Computed properties of LiLuSeS (P1)

LiLuSeS was built from LiLuS2 (R-3m; itself a constructed crystal) by replacing 50% of the S by Se in an ordered pattern.

We optimised the atoms and lattice with plane-wave HSE06 in our DFT code. For comparison we relaxed it with r2SCAN (our DFT code) and the machine-learned potential PET-MAD-S 1.6.

Computing times, on virtual CPUs of a shared AMD EPYC server
Method | k-points | One run
HSE06 (our DFT code) | 3×3×3 | 75 s on 2 CPUs
r2SCAN (our DFT code) | 4×5×5 | 2.9 min on 1 CPU
r2SCAN+rVV10 (our DFT code) | 4×5×5 | 97 s on 1 CPU
HISS (our DFT code) | 3×3×3 | 1.7 min on 2 CPUs
PET-MAD-S 1.6 | n/a | under 1 s on 1 CPU
One run is the wall time to compute the 12-atom cell from scratch, at fixed geometry with those k-points, plus any analysis of its bands, orbitals and charges, which differs between methods. Semilocal runs correct the energies, forces and stresses of HSE06 (our DFT code) and HISS (our DFT code) for a coarse k-mesh, and a single run's time leaves them out.

The formation energy's elemental references include the S8 molecule. The HSE06 k-mesh is coarse, which can put its gap about 0.05 eV off.

The crystal is triclinic (P1). Its primitive cell in extended XYZ format, in Å:
12
Lattice="-1.9682 -1.1265 6.3112 5.8611 3.3881 -0.0119 -5.8565 3.3802 0.015" pbc="T T T"
Li 5.742 3.394 0.015
Li -3.985 2.326 6.315
Li 0.124 2.186 6.288
S -5.832 3.39 4.676
S 1.942 3.377 4.658
S -1.953 5.639 1.672
Se -1.954 3.381 4.796
Se -3.895 2.254 1.546
Se -0.023 2.263 1.536
Lu 1.949 1.158 3.156
Lu 0.004 4.542 3.179
Lu -1.954 1.071 3.197

Property | HSE06 | r2SCAN | PET-MAD-S 1.6
Band gap (eV) | 2.65 | 2.18 | n/a
Formation energy (eV/atom) | −1.945 | −2.010 | −2.021
Volume per atom (Å³) | 20.84 | 20.79 | 20.66
Bulk modulus (GPa) | 48 | 50 | 49

In HSE06 the gap is indirect. SOGGA typically makes a semiconductor's gap 1.2 eV too narrow. SOGGA in the program VASP disagrees on the band gap, giving 1.40 eV. PBEsol in our DFT code disagrees on the band gap, giving 1.51 eV.

At 0 K, PBEsol in our DFT code finds no imaginary vibration at the zone centre. Its HSE06 energy of mixing from LiLuS2 and LiLuSe2 in the R-3m structure is +6 meV/atom.